Relaxed surfaces of Sr9In4H (I4/m)

Miller indices refer to the conventional cell with roughly a = 13.5 Å, c = 5.7 Å. A slab's termination, or an adsorbate's site, needn't be the most stable one. Unless it was free, the lattice is the bulk crystal's, which may come from another functional.

A (321) slab (4 H, 16 In and 36 Sr atoms), relaxed in r2SCAN+rVV10 with the first 24 atoms held:
56
Lattice="9.8302 0 0 -4.0641 16.4887 0 0 0 26.7792" pbc="T T F"
Sr 1.775 2.436 11.845
In 1.412 5.944 11.779
Sr -1.727 8.386 11.787
Sr 0.341 16.157 12.039
Sr -0.874 12.103 12.061
In -2.805 14.988 12.065
Sr 8.205 4.445 12.338
Sr 2.173 9.222 12.636
In 5.32 10.391 12.61
Sr 3.389 13.276 12.614
Sr 4.804 6.454 12.83
Sr 8.306 0.504 12.888
In 5.167 2.946 12.896
H 7.392 6.668 13.883
Sr 0.149 6.881 14.937
In -0.214 10.389 14.871
Sr 6.478 12.831 14.879
Sr 2.78 4.114 15.131
Sr 1.565 0.059 15.152
In -0.367 2.945 15.157
Sr 6.579 8.89 15.429
Sr 5.827 1.233 15.706
Sr 0.548 13.667 15.728
In 3.695 14.836 15.702
H -3.08 14.366 8.26
Sr -0.726 14.618 8.585
Sr -0.057 3.803 8.821
In 2.864 1.57 8.914
Sr 0.425 7.688 8.891
Sr 1.956 11.661 9.003
In -1.247 10.601 9.172
Sr 5.7 16.274 9.194
Sr 5.385 8.792 9.27
Sr 3.818 4.866 9.497
In 7.073 5.829 9.572
Sr 6.244 1.956 9.673
Sr 5.904 12.66 9.741
In 2.663 14.918 9.84
H 8.987 2.275 10.82
Sr 3.199 10.833 15.83
Sr 6.667 4.93 15.892
In 3.629 7.321 16.201
H 5.77 11.124 16.962
Sr 8.941 0.736 17.858
In -1.851 14.922 17.942
Sr -1.271 11.382 18.112
In 7.723 7.519 18.194
Sr 1.157 8.479 18.295
Sr 5.044 13.385 18.414
Sr -0.495 4.546 18.516
In 6.223 2.612 18.657
Sr 2.959 1.704 18.77
In 2.119 11.797 18.812
Sr 5.002 9.508 18.946
Sr 4.713 5.586 19.008
Sr 1.369 15.155 19.187

A (101) slab (4 H, 16 In and 36 Sr atoms), relaxed in r2SCAN+rVV10 with the first 18 atoms held:
56
Lattice="9.8302 0 0 -1.6256 19.593 0 0 0 25.8074" pbc="T T F"
In 0.446 6.853 11.541
In -0.367 16.65 11.541
Sr 6.43 1.248 11.952
Sr 5.617 11.044 11.952
Sr 3.593 7.776 12.259
Sr 2.78 17.573 12.259
Sr -0.101 3.404 12.362
Sr -0.914 13.2 12.362
H 9.017 0.748 12.904
H 8.205 10.545 12.904
Sr 7.493 7.889 13.445
Sr 6.68 17.685 13.445
Sr 3.799 3.516 13.548
Sr 2.986 13.313 13.548
Sr 1.775 0.249 13.856
Sr 0.962 10.045 13.856
In 6.946 4.44 14.266
In 6.133 14.236 14.266
H -0.645 18.475 8.119
Sr 5.944 1.689 8.325
Sr 8.512 6.516 8.286
Sr 5.253 11.481 8.32
Sr 7.818 16.499 8.301
Sr 2.728 8.424 8.76
Sr 1.687 18.301 8.786
In 7.919 13.216 9.233
In 8.615 3.351 9.294
Sr 2.076 4.294 9.449
Sr 1.383 14.105 9.508
In 6.016 8.363 9.841
In 5.104 18.162 9.798
Sr 0.065 0.213 10.004
Sr -0.751 10.021 10.193
In 3.267 1.501 10.805
In 2.478 11.227 10.764
Sr 6.28 5.115 10.882
Sr 5.557 14.948 10.858
Sr 1.112 6.178 14.925
Sr 0.209 15.938 14.95
In 4.914 0.066 15.043
In 4.125 9.792 15.002
Sr 8.143 1.272 15.615
Sr 7.327 11.08 15.804
In 1.376 2.93 15.966
In 0.663 12.724 16.009
Sr 4.383 16.781 16.299
Sr 5.315 6.999 16.358
In 8.606 7.942 16.514
In 7.677 17.67 16.575
Sr 4.664 2.869 17.047
Sr 4.08 12.585 17.022
Sr 8.71 4.776 17.521
Sr 1.448 9.604 17.482
Sr 7.778 14.386 17.506
Sr 0.514 19.405 17.488
H 6.411 12.411 17.689

A (100) slab (4 H, 16 In and 36 Sr atoms), relaxed in r2SCAN+rVV10 with the first 24 atoms held:
56
Lattice="11.3067 0 0 0 13.3148 0 0 0 28.7148" pbc="T T F"
Sr 0 8.043 11.921
Sr 5.653 8.043 11.921
Sr 0 11.818 12.708
Sr 5.653 11.818 12.708
Sr 2.827 1.65 12.86
Sr 8.48 1.65 12.86
Sr 0 4.221 12.972
Sr 5.653 4.221 12.972
In 2.827 9.829 13.044
In 8.48 9.829 13.044
H 0 6.657 14.357
Sr 2.827 6.657 14.357
H 5.653 6.657 14.357
Sr 8.48 6.657 14.357
In 2.827 3.486 15.671
In 8.48 3.486 15.671
Sr 0 9.093 15.743
Sr 5.653 9.093 15.743
Sr 2.827 11.665 15.855
Sr 8.48 11.665 15.855
Sr 0 1.497 16.007
Sr 5.653 1.497 16.007
Sr 0 5.272 16.793
Sr 5.653 5.272 16.793
Sr 0.237 13.18 7.728
H 2.534 0.279 8.08
Sr 3.016 2.4 9.142
Sr 8.294 2.538 9.214
Sr 5.644 5.409 9.216
Sr 8.667 8.245 9.173
Sr 2.698 8.263 9.229
Sr 0.028 4.904 9.262
In 5.708 9.904 9.351
In 0.036 10.318 9.413
Sr 3.074 12.05 9.93
Sr 8.362 11.974 10.116
In 11.241 1.383 10.687
In 5.667 1.295 10.9
In 2.828 5.397 11.121
In 8.502 5.423 11.112
In 2.828 7.918 17.594
In 8.502 7.892 17.603
In 5.667 12.02 17.815
In 11.241 11.932 18.028
Sr 8.362 1.341 18.598
Sr 3.074 1.265 18.784
In 0.036 2.997 19.302
In 5.708 3.411 19.363
Sr 2.698 5.052 19.486
Sr 8.667 5.07 19.541
Sr 5.644 7.906 19.499
Sr 0.028 8.411 19.453
Sr 8.294 10.777 19.501
Sr 3.016 10.915 19.573
H 2.534 13.036 20.635
Sr 0.237 0.135 20.987

A (110) slab (2 H, 8 In and 18 Sr atoms), relaxed in r2SCAN+rVV10:
28
Lattice="5.6533 0 0 2.8267 9.415 0 0 0 34.4456" pbc="T T F"
Sr 5.653 2.739 7.863
In 2.827 1.357 9.406
Sr 2.827 8.551 9.734
Sr 2.827 4.562 10.229
In 5.653 6.332 10.918
Sr 5.653 2.627 11.792
H 2.827 9.388 12.477
Sr 5.653 9.375 12.524
Sr 2.827 6.727 13.258
In 2.827 3.205 13.784
Sr 5.653 4.782 15.038
Sr 5.653 0.724 15.236
In 5.653 8.067 15.702
Sr 2.827 2.456 17.1
Sr 2.827 6.959 17.346
In 5.653 1.348 18.744
Sr 5.653 8.691 19.209
Sr 5.653 4.633 19.408
In 2.827 6.21 20.661
Sr 2.827 2.688 21.188
Sr 5.653 0.04 21.922
H 2.827 0.027 21.969
Sr 5.653 6.788 22.653
In 5.653 3.083 23.528
Sr 2.827 4.853 24.217
Sr 2.827 0.864 24.712
In 2.827 8.058 25.04
Sr 5.653 6.676 26.583

A (321) slab (8 H, 32 In and 72 Sr atoms), relaxed in r2SCAN+rVV10 with the first 54 atoms held:
112
Lattice="16.9822 0 0 4.705 19.0891 0 0 0 27.7668" pbc="T T F"
In 7.786 6.751 11.779
Sr 4.293 7.238 11.845
Sr 10.908 9.214 11.787
In 10.139 16.296 11.779
Sr 6.646 16.783 11.845
Sr 13.26 18.759 11.787
Sr 17.959 5.346 12.039
Sr 20.311 14.891 12.039
Sr 14.313 7.497 12.061
In 17.576 8.682 12.065
Sr 16.665 17.041 12.061
In 19.929 18.226 12.065
Sr 4.705 0.515 12.338
Sr 7.057 10.059 12.338
In 11.168 1.892 12.61
Sr 14.432 3.077 12.614
Sr 10.786 5.227 12.636
In 13.521 11.437 12.61
Sr 16.785 12.622 12.614
Sr 13.139 14.772 12.636
Sr 7.469 3.336 12.83
Sr 9.822 12.88 12.83
Sr 0.855 1.359 12.888
In 3.976 3.822 12.896
Sr 3.207 10.904 12.888
In 6.329 13.367 12.896
H 7.057 0.772 13.883
H 9.41 10.316 13.883
Sr 13.26 0.184 14.879
In 12.491 7.266 14.871
Sr 8.998 7.753 14.937
Sr 15.613 9.729 14.879
In 14.844 16.811 14.871
Sr 11.351 17.297 14.937
Sr 5.681 5.861 15.131
Sr 8.034 15.406 15.131
Sr 2.035 8.011 15.152
In 5.299 9.196 15.157
Sr 4.388 17.556 15.152
In 7.652 18.741 15.157
Sr 9.41 1.029 15.429
Sr 11.762 10.574 15.429
In 15.873 2.407 15.702
Sr 2.155 3.592 15.706
Sr 15.491 5.742 15.728
In 18.226 11.951 15.702
Sr 4.507 13.136 15.706
Sr 17.844 15.286 15.728
Sr 12.174 3.85 15.922
Sr 14.527 13.395 15.922
Sr 5.56 1.874 15.98
In 8.681 4.337 15.987
Sr 7.912 11.419 15.98
In 11.034 13.882 15.987
H 19.386 18.639 8.25
Sr 16.72 6.505 8.57
Sr 19.075 16.29 8.575
Sr 6.063 8.695 8.776
Sr 8.408 18.245 8.82
In 3.17 6.443 8.856
Sr 9.733 7.315 8.87
In 5.552 15.944 8.906
Sr 12.062 16.842 8.891
Sr 13.178 4.833 9.014
Sr 15.551 14.399 8.976
In 13.003 8.222 9.124
Sr 16.784 0.11 9.184
Sr 11.928 11.742 9.226
In 15.291 17.757 9.171
Sr 9.586 2.211 9.259
Sr 19.282 9.674 9.327
Sr 6.146 4.699 9.484
Sr 8.518 14.222 9.495
In 6.305 1.308 9.572
In 8.657 10.823 9.561
Sr 5.116 12.584 9.645
Sr 13.23 0.776 9.739
Sr 2.75 3.033 9.663
In 16.185 3.361 9.848
In 18.531 12.91 9.816
Sr 15.513 10.403 9.91
H 2.413 0.274 10.829
H 4.675 9.809 10.772
H 14.054 10.815 16.938
H 11.793 1.279 16.995
Sr 0.955 0.685 17.857
In 17.265 7.728 17.919
Sr 3.238 10.313 18.028
In 19.624 17.268 17.951
Sr 13.717 8.055 18.104
Sr 16.056 17.593 18.121
In 7.811 0.265 18.206
In 10.163 9.78 18.194
Sr 10.321 6.389 18.282
Sr 12.654 15.956 18.272
Sr 14.168 1.415 18.44
Sr 6.881 8.878 18.508
Sr 9.245 18.435 18.541
In 3.464 2.867 18.643
Sr 16.666 10.978 18.583
In 5.881 12.42 18.596
Sr 3.29 6.256 18.753
Sr 5.621 15.779 18.79
Sr 6.735 3.773 18.896
In 13.297 4.645 18.91
Sr 12.765 11.932 18.947
Sr 9.11 13.336 18.876
In 15.62 14.234 18.86
Sr 10.405 2.394 18.991
Sr 16.729 4.583 19.196
Sr 19.079 13.887 19.192
H 18.769 11.539 19.516

A (231) slab (8 H, 32 In and 72 Sr atoms), relaxed in r2SCAN+rVV10 with the first 46 atoms held:
112
Lattice="16.9822 0 0 -4.705 19.0891 0 0 0 27.7668" pbc="T T F"
Sr 14.432 1.82 11.884
Sr 12.08 11.365 11.884
Sr 0.976 4.153 12.074
Sr -1.376 13.698 12.074
Sr 7.469 1.995 12.171
Sr 5.117 11.539 12.171
In 7.786 5.567 12.284
H 4.705 8.773 12.338
In 5.434 15.111 12.284
H 2.352 18.317 12.338
In 3.976 2.434 12.391
In 1.624 11.979 12.391
Sr 4.293 6.006 12.504
Sr 1.941 15.55 12.504
Sr 10.786 3.847 12.601
Sr 8.434 13.392 12.601
Sr 14.313 6.181 12.791
Sr 11.96 15.725 12.791
Sr 10.908 7.894 13.089
Sr 8.555 17.439 13.089
In 0.594 7.3 13.179
In -1.758 16.845 13.179
Sr 7.057 8.515 13.883
Sr 4.705 18.06 13.883
In 15.873 0.186 14.587
In 13.521 9.73 14.587
Sr 3.207 9.136 14.678
Sr 0.855 18.681 14.678
Sr 2.155 1.305 14.975
Sr -0.198 10.85 14.975
Sr 5.681 3.639 15.166
Sr 3.329 13.183 15.166
Sr 12.174 1.48 15.263
Sr 9.822 11.025 15.263
In 12.491 5.052 15.376
H 9.41 8.258 15.429
In 10.139 14.597 15.376
H 7.057 17.803 15.429
In 8.681 1.919 15.483
In 6.329 11.464 15.483
Sr 8.998 5.491 15.596
Sr 6.646 15.036 15.596
Sr 15.491 3.333 15.693
Sr 13.139 12.877 15.693
Sr 2.035 5.666 15.883
Sr -0.317 15.211 15.883
Sr 0.03 0.007 7.931
Sr 11.93 10.106 8.292
Sr 13.265 0.657 8.598
Sr 9.478 2.49 8.735
Sr 7.283 11.857 8.701
In 6.181 1.431 8.841
In 3.876 10.866 8.767
Sr 13.214 4.672 8.895
Sr 0.336 11.873 8.936
Sr 10.873 14.269 8.93
Sr 2.782 2.667 8.997
In 16.166 2.926 9.249
Sr -0.374 6.74 9.246
In 13.845 12.669 9.401
Sr -2.66 16.066 9.37
H -2.611 18.781 9.426
Sr 6.049 4.559 9.504
In 3.003 6.113 9.52
Sr 3.67 13.958 9.52
In 0.658 15.476 9.528
H 0.019 9.322 9.627
Sr 9.646 6.94 9.759
Sr 7.265 16.282 9.783
Sr 5.905 8.418 10.016
Sr 3.561 17.969 9.961
In 10.52 17.368 10.112
In 12.939 7.65 10.205
Sr -0.238 18.584 10.801
Sr 2.161 9.066 10.892
In 11.073 0.664 11.22
In 8.798 10.175 11.24
Sr -1.584 9.675 11.498
Sr 0.826 0.136 11.62
Sr -1.341 7.35 16.147
Sr -3.635 16.9 16.269
In 5.394 6.822 16.547
In 2.964 16.401 16.526
Sr 9.601 17.509 16.875
Sr 12.001 7.991 16.966
In -1.177 18.925 17.562
In 1.242 9.207 17.654
Sr 8.201 8.606 17.806
Sr 5.858 18.157 17.751
Sr 6.822 0.546 18.008
Sr 4.498 10.293 17.984
H 11.743 17.253 18.14
In 13.464 1.373 18.247
In 11.104 11.1 18.238
Sr 8.093 12.618 18.247
Sr 10.419 2.927 18.263
H 14.373 7.794 18.341
Sr -2.56 10.509 18.397
In -2.083 13.906 18.366
Sr -0.14 0.746 18.521
In 0.301 4.56 18.517
Sr 13.685 4.82 18.77
Sr 0.89 12.306 18.837
Sr 11.426 14.702 18.831
Sr 3.253 2.814 18.872
In 10.287 6.056 18.925
Sr 6.989 4.996 19.032
In 7.886 15.709 19
Sr 4.48 14.718 19.066
Sr 3.203 6.829 19.169
Sr -0.167 16.469 19.475
Sr -0.545 7.479 19.836

A (100) slab (2 H, 8 In and 18 Sr atoms), relaxed in r2SCAN+rVV10 with the first 12 atoms held:
28
Lattice="5.6533 0 0 0 13.3148 0 0 0 27.4017" pbc="T T F"
In 2.827 5.344 11.186
Sr 0 8.043 11.921
Sr 0 11.818 12.708
Sr 2.827 1.65 12.86
Sr 0 4.221 12.972
In 2.827 9.829 13.044
H 0 6.657 14.357
Sr 2.827 6.657 14.357
In 2.827 3.486 15.671
Sr 0 9.093 15.743
Sr 2.827 11.665 15.855
Sr 0 1.497 16.007
Sr 0 13.089 7.813
H 2.827 0.137 8.037
Sr 2.827 2.369 9.18
Sr 2.827 8.192 9.205
Sr 0 5.029 9.276
In 0 10.078 9.299
Sr 2.827 11.934 10.099
In 0 1.312 10.798
Sr 0 5.349 16.684
In 2.827 7.949 17.564
In 0 12.037 18.03
Sr 2.827 1.274 18.616
In 0 3.159 19.096
Sr 2.827 5.065 19.339
Sr 0 8.126 19.439
Sr 2.827 10.777 19.511

A (310) slab (3 H, 12 In and 27 Sr atoms), relaxed in r2SCAN+rVV10 with the first 16 atoms held:
42
Lattice="5.6533 0 0 2.8267 21.0526 0 0 0 28.0733" pbc="T T F"
Sr 5.653 10.294 11.911
Sr 5.653 19.18 11.952
Sr 2.827 2.084 12.164
Sr 2.827 12.698 12.83
In 2.827 8.664 13.25
In 5.653 3.424 13.794
Sr 0 0 14.037
H 2.827 0 14.037
Sr 5.653 15.636 13.97
Sr 2.827 5.417 14.103
In 2.827 17.628 14.279
In 5.653 12.389 14.823
Sr 5.653 8.354 15.243
Sr 5.653 18.968 15.91
Sr 2.827 1.873 16.121
Sr 2.827 10.759 16.163
Sr 2.827 18.193 7.663
Sr 5.653 10.31 8.062
Sr 5.653 20.937 8.624
In 5.653 17.351 9.162
Sr 5.653 3.053 9.598
In 2.827 11.635 9.572
Sr 5.653 13.933 9.556
Sr 2.827 8.237 9.932
H 5.653 8.564 9.984
In 2.827 4.846 10.327
In 2.827 20.763 10.496
Sr 2.827 16.697 11.051
Sr 5.653 6.349 11.66
Sr 2.827 14.704 16.414
Sr 5.653 4.356 17.023
In 5.653 0.29 17.577
In 5.653 16.206 17.746
H 2.827 12.489 18.09
Sr 5.653 12.816 18.141
Sr 2.827 7.12 18.517
In 5.653 9.417 18.501
Sr 2.827 17.999 18.476
In 2.827 3.701 18.912
Sr 2.827 0.115 19.45
Sr 2.827 10.743 20.011
Sr 5.653 2.859 20.41

A (231) slab (4 H, 16 In and 36 Sr atoms), relaxed in r2SCAN+rVV10 with the first 25 atoms held:
56
Lattice="9.8302 0 0 4.0641 16.4887 0 0 0 27.0628" pbc="T T F"
In 11.823 11.011 11.496
Sr 9.931 0.855 11.586
Sr 11.517 14.448 11.884
Sr 6.031 1.942 12.074
Sr 9.681 7.73 12.171
H 2.438 6.668 12.338
In 6.289 8.892 12.284
In 8.418 4.443 12.391
Sr 5.026 5.606 12.504
Sr 8.676 11.393 12.601
Sr 7.254 15.376 12.791
Sr 4.776 12.48 13.089
In 2.884 2.324 13.179
Sr 3.251 8.89 13.883
In 13.448 15.456 14.587
Sr 1.727 5.3 14.678
Sr 9.078 2.405 14.975
Sr 7.657 6.387 15.166
Sr 11.306 12.175 15.263
H 4.064 11.113 15.429
In 7.914 13.337 15.376
In 10.044 8.888 15.483
Sr 6.652 10.051 15.596
Sr 10.302 15.838 15.693
Sr 4.816 3.332 15.883
Sr 0.034 0.025 7.928
Sr 12.33 13.044 8.659
In 9.961 6.387 8.829
Sr 9.75 9.877 8.791
Sr 8.367 14.035 8.856
Sr 7.889 3.376 8.983
In 10.88 16.389 9.245
Sr 3.521 1.367 9.287
H 0.833 1.974 9.392
In 4.625 4.546 9.458
Sr 6.888 7.023 9.473
Sr 5.588 10.989 9.788
Sr 3.063 7.823 10.025
In 5.315 14.372 10.127
Sr 1.545 4.239 10.806
Sr 2.392 0.506 16.231
In 4.467 6.805 16.534
Sr 4.906 13.519 16.891
In 1.025 3.397 17.548
Sr 3.42 10.032 17.769
Sr 10.957 6.762 18.023
H 5.717 15.539 18.12
Sr 9.384 10.916 18.246
In 11.491 13.651 18.184
In 5.767 1.241 18.389
Sr 9.149 0.155 18.504
Sr 7.849 3.897 18.795
Sr 8.061 14.623 18.825
In 6.311 11.406 18.959
Sr 6.481 7.914 19.055
Sr 3.6 3.595 19.527

A (411) slab (8 H, 32 In and 72 Sr atoms), relaxed in r2SCAN+rVV10 with the first 50 atoms held:
112
Lattice="14.4653 0 0 -5.6275 24.7092 0 0 0 26.6163" pbc="T T F"
Sr 9.856 0.842 11.418
Sr 7.042 13.196 11.418
In -0.71 6.135 11.468
Sr 2.039 8.344 11.548
In -3.524 18.49 11.468
Sr -0.775 20.699 11.548
Sr 5.556 6.52 11.628
Sr 2.743 18.874 11.628
In 5.628 10.044 11.762
In 2.814 22.399 11.762
Sr 2.209 4.384 11.906
Sr -0.604 16.738 11.906
In 10.443 11.078 12.05
In 7.629 23.432 12.05
Sr 13.328 2.247 12.184
Sr 10.514 14.602 12.184
Sr 2.38 0.423 12.264
In 5.129 2.632 12.344
Sr -0.434 12.778 12.264
In 2.315 14.986 12.344
Sr 9.028 7.925 12.394
Sr 6.215 20.28 12.394
Sr -1.436 9.163 13.005
Sr -4.249 21.518 13.005
H 3.314 6.575 13.308
H 0.5 18.93 13.308
Sr 8.064 3.988 13.611
Sr 5.25 16.342 13.611
Sr 12.065 5.225 14.222
Sr 9.252 17.58 14.222
In 1.499 10.519 14.272
In -1.314 22.874 14.272
Sr 7.062 0.373 14.352
Sr 7.766 10.903 14.432
Sr 4.249 12.728 14.352
Sr 4.952 23.258 14.432
In 10.651 2.073 14.566
In 7.837 14.428 14.566
Sr 4.419 8.767 14.71
Sr 1.605 21.122 14.71
In 1.001 3.107 14.854
In -1.813 15.461 14.854
Sr 1.072 6.631 14.988
Sr -1.742 18.986 14.988
Sr 4.589 4.807 15.068
In 7.338 7.015 15.148
Sr 1.775 17.161 15.068
In 4.525 19.37 15.148
Sr 11.238 12.309 15.198
Sr 8.424 24.664 15.198
Sr 1.04 7.946 7.893
Sr -1.78 20.324 7.902
H 7.766 22.555 8.258
Sr 5.107 8.382 8.533
Sr 2.299 20.759 8.561
Sr -0.058 4.114 8.748
Sr -2.9 16.494 8.708
In 9.01 14.031 8.945
In 11.865 1.727 9.004
Sr 3.316 2.078 8.97
In 3.259 5.592 8.969
Sr 0.528 14.45 8.951
In 0.423 17.957 8.97
Sr -5.572 24.507 8.961
Sr -2.696 12.323 9.137
Sr 6.772 3.894 9.34
Sr 5.61 22.776 9.296
In 8.225 6.986 9.355
Sr 8.27 10.454 9.428
Sr 3.988 16.197 9.392
In 5.374 19.284 9.406
Sr 8.95 20.804 9.381
Sr 11.863 8.383 9.501
In 0.178 10.697 9.574
In -2.621 23.057 9.622
Sr 10.753 4.756 10.214
Sr 7.946 17.103 10.212
H -1.586 14.551 10.527
H 1.264 2.302 10.563
Sr 3.131 11.929 10.696
Sr 0.33 24.293 10.691
Sr 3.484 1.212 15.925
Sr 0.683 13.576 15.92
H 5.4 10.955 16.089
H 2.55 23.203 16.053
Sr 10.334 8.403 16.405
Sr 7.527 20.75 16.402
In 6.436 2.448 16.994
In 3.636 14.809 17.043
Sr 6.417 17.122 17.115
Sr 9.329 4.701 17.235
In 12.906 6.221 17.21
Sr -0.174 9.309 17.224
Sr 10.01 15.051 17.189
Sr 12.67 2.729 17.32
In 10.055 18.519 17.261
Sr -2.958 21.611 17.276
Sr 6.511 13.182 17.479
In 3.392 7.548 17.646
In 0.556 19.913 17.647
Sr 0.498 23.428 17.646
In 6.415 23.778 17.612
Sr 9.387 0.999 17.655
Sr 3.287 11.056 17.665
In 9.269 11.474 17.671
Sr 6.715 9.012 17.908
Sr 3.872 21.391 17.868
Sr 1.516 4.747 18.055
Sr -1.293 17.123 18.084
H 10.514 2.95 18.359
Sr 5.595 5.181 18.714
Sr 2.775 17.56 18.724

A (121) slab (3 H, 12 In and 27 Sr atoms), relaxed in r2SCAN+rVV10 with the first 14 atoms held:
42
Lattice="9.8302 0 0 2.4384 12.4341 0 0 0 27.268" pbc="T T F"
Sr 10.744 8.759 11.8
Sr 0 0 11.923
Sr 1.524 3.675 12.046
Sr 4.003 6.553 12.478
Sr 6.844 9.691 12.543
In 9.231 12.035 13.472
In 3.697 9.786 13.708
Sr 3.401 0.698 13.87
H 0.813 1.768 13.973
Sr 8.055 2.838 14.076
In 10.197 6.185 14.238
In 4.663 3.936 14.474
Sr 7.05 6.28 15.403
Sr 9.891 9.417 15.468
Sr 10.781 8.831 7.931
Sr 9.316 5.081 7.976
Sr 9.899 0.365 8.132
Sr 2.956 3.07 8.341
Sr 5.379 6.333 8.398
In 7.793 8.431 9.392
In 2.274 6.217 9.595
Sr 4.387 9.786 9.813
Sr 8.587 11.868 9.775
H 11.691 10.635 9.862
In 8.476 2.623 10.1
In 2.94 0.548 10.4
Sr 5.44 2.76 11.367
Sr 8.207 5.858 11.453
Sr 2.538 12.293 15.704
Sr 1.587 3.628 16.08
Sr 3.173 7.228 16.203
Sr 6.171 0.821 16.681
Sr 5.398 10.14 16.865
In 8.162 3.552 17.439
In 2.993 0.993 17.571
H 2.438 5.366 17.701
Sr 4.789 4.24 18.148
In 11.7 10.021 18.171
Sr 9.962 6.37 18.381
In 6.585 7.326 18.478
Sr 9.823 1.006 19.243
Sr 8.54 10.095 19.438

A (211) slab (6 H, 24 In and 54 Sr atoms), relaxed in r2SCAN+rVV10 with the first 30 atoms held:
84
Lattice="12.671 0 0 3.7835 19.2929 0 0 0 27.6996" pbc="T T F"
Sr 11.331 2.072 11.8
Sr 13.223 11.718 11.8
Sr 1.844 4.128 12.301
Sr 3.736 13.774 12.301
Sr 5.31 6.554 12.459
Sr 7.201 16.2 12.459
In 2.356 0.821 12.566
In 4.248 10.467 12.566
H 12.671 9.189 12.874
H 14.563 18.836 12.874
In 8.423 7.911 13.181
In 10.315 17.558 13.181
Sr 5.47 2.178 13.288
Sr 7.361 11.825 13.288
Sr 8.935 4.604 13.446
Sr 10.827 14.251 13.446
Sr 12.119 6.66 13.947
Sr 14.011 16.307 13.947
Sr 8.772 0.662 14.477
Sr 10.663 10.308 14.477
In 2.868 6.36 14.756
In 4.76 16.006 14.756
Sr 0 0 14.923
Sr 1.892 9.646 14.923
In 11.694 3.287 15.091
In 13.586 12.933 15.091
Sr 5.791 8.985 15.37
Sr 7.683 18.631 15.37
Sr 2.444 2.986 15.9
Sr 4.336 12.633 15.9
Sr 7.823 0.448 7.781
Sr 10.663 3.304 8.303
Sr 1.322 6.142 8.302
Sr 12.171 12.529 8.342
Sr 15.626 16.049 8.273
In 11.068 0.103 8.735
In 13.366 9.424 8.655
Sr 1.61 1.022 8.975
Sr 3.537 10.843 9.129
Sr 5.011 3.838 9.247
In 4.461 7.287 9.347
Sr 6.934 13.541 9.257
In 6.39 16.888 9.283
H 10.779 18.072 9.32
H 8.792 8.275 9.393
Sr 10.253 15.667 9.821
Sr 8.36 6.006 9.853
Sr 7.008 9.498 10.364
Sr 8.812 19.1 10.486
In 7.861 2.457 10.617
Sr 10.739 8.829 10.639
In 11.73 5.448 10.722
In 13.563 14.924 10.657
In 9.724 12.253 10.843
Sr 12.665 18.283 10.954
Sr 3.895 17.762 11.431
Sr 1.959 8.078 11.484
Sr 9.139 7.447 16.444
Sr 11.04 17.048 16.433
Sr 7.502 14.657 16.452
In 6.237 1.531 16.687
In 8.07 11.223 16.707
H 1.656 0.497 16.775
Sr 5.598 4.978 16.798
H 3.517 10.177 16.785
In 12.263 9.087 17.338
In 14.169 18.668 17.321
Sr 9.189 2.993 17.391
Sr 11.059 12.703 17.407
Sr 12.576 5.744 17.623
Sr 14.595 15.34 17.61
Sr 3.203 7.69 18.11
Sr 5.156 17.333 18.07
Sr 12.73 1.682 18.454
Sr 14.623 11.35 18.455
In 6.711 7.922 18.604
In 8.601 17.539 18.598
In 2.64 4.367 18.842
In 4.776 14.015 18.902
Sr 4.283 1.481 19.346
Sr 6.109 11.065 19.422
Sr 9.737 9.497 19.487
Sr 11.648 18.973 19.457
Sr 7.86 14.839 20.287
